Relaxed surfaces of Y2C (R-3m)

Miller indices refer to the conventional cell with roughly a = 3.6 Å, c = 18.1 Å. A slab's termination, or an adsorbate's site, needn't be the most stable one. Unless it was free, the lattice is the bulk crystal's, which may come from another functional.

A (0001) slab (3 C and 6 Y atoms, net moment 2.6 μB), relaxed in r2SCAN+rVV10:
9
Lattice="3.6088 0 0 -1.8044 3.1253 0 0 0 30.1903" pbc="T T F"
Y 0 0 7.666
C 0 2.084 8.979
Y 1.804 1.042 10.334
Y 0 2.084 13.753
C 1.804 1.042 15.095
Y 0 0 16.438
Y 1.804 1.042 19.856
C 0 0 21.211
Y 0 2.084 22.525

A (1 0 -1 10) slab (7 C and 14 Y atoms, net moment 2.5 μB), relaxed in r2SCAN+rVV10:
21
Lattice="3.6088 0 0 0 12.0742 0 0 0 26.041" pbc="T T F"
Y 0 6.744 7.796
C 1.804 5.224 8.543
Y 0 3.709 8.979
Y 1.804 9.516 9.22
C 0 7.991 9.864
Y 1.804 6.399 10.618
Y 0 0.215 10.814
C 1.804 10.705 11.371
Y 0 9.133 12.059
Y 1.804 2.871 12.389
C 0 1.288 13.021
Y 1.804 11.779 13.652
Y 0 5.517 13.982
C 1.804 3.945 14.67
Y 0 2.36 15.227
Y 1.804 8.251 15.423
C 0 6.659 16.177
Y 1.804 5.134 16.821
Y 0 10.941 17.062
C 1.804 9.425 17.498
Y 0 7.906 18.245

A (10-17) slab (6 C and 12 Y atoms, net moment 3.3 μB), relaxed in r2SCAN+rVV10:
18
Lattice="3.6088 0 0 -1.8044 9.5098 0 0 0 26.0498" pbc="T T F"
Y 0 8.586 7.754
C 1.804 6.948 8.239
Y 0 5.385 8.429
Y 0 1.587 9.648
C 0 9.439 10.009
Y 1.804 7.767 10.475
Y 1.804 3.994 11.654
C 0 2.312 12.011
Y 1.804 0.675 12.377
Y 0 6.362 13.673
C 1.804 4.724 14.039
Y 0 3.042 14.395
Y 1.804 8.779 15.574
C 0 7.107 16.041
Y 1.804 5.45 16.402
Y 1.804 1.652 17.621
C 0 0.088 17.811
Y 0 7.961 18.296

A (10-14) slab (4 C and 8 Y atoms, net moment 0.9 μB), relaxed in r2SCAN+rVV10:
12
Lattice="3.6088 0 0 0 7.3906 0 0 0 23.2516" pbc="T T F"
Y 0 3.941 7.719
C 1.804 5.5 7.94
Y 0 7.215 7.919
Y 1.804 5.66 10.315
C 0 7.366 10.339
Y 1.804 1.683 10.414
Y 0 0.08 12.838
C 1.804 1.787 12.913
Y 0 3.492 12.936
Y 1.804 1.937 15.332
C 0 3.652 15.312
Y 1.804 5.212 15.533
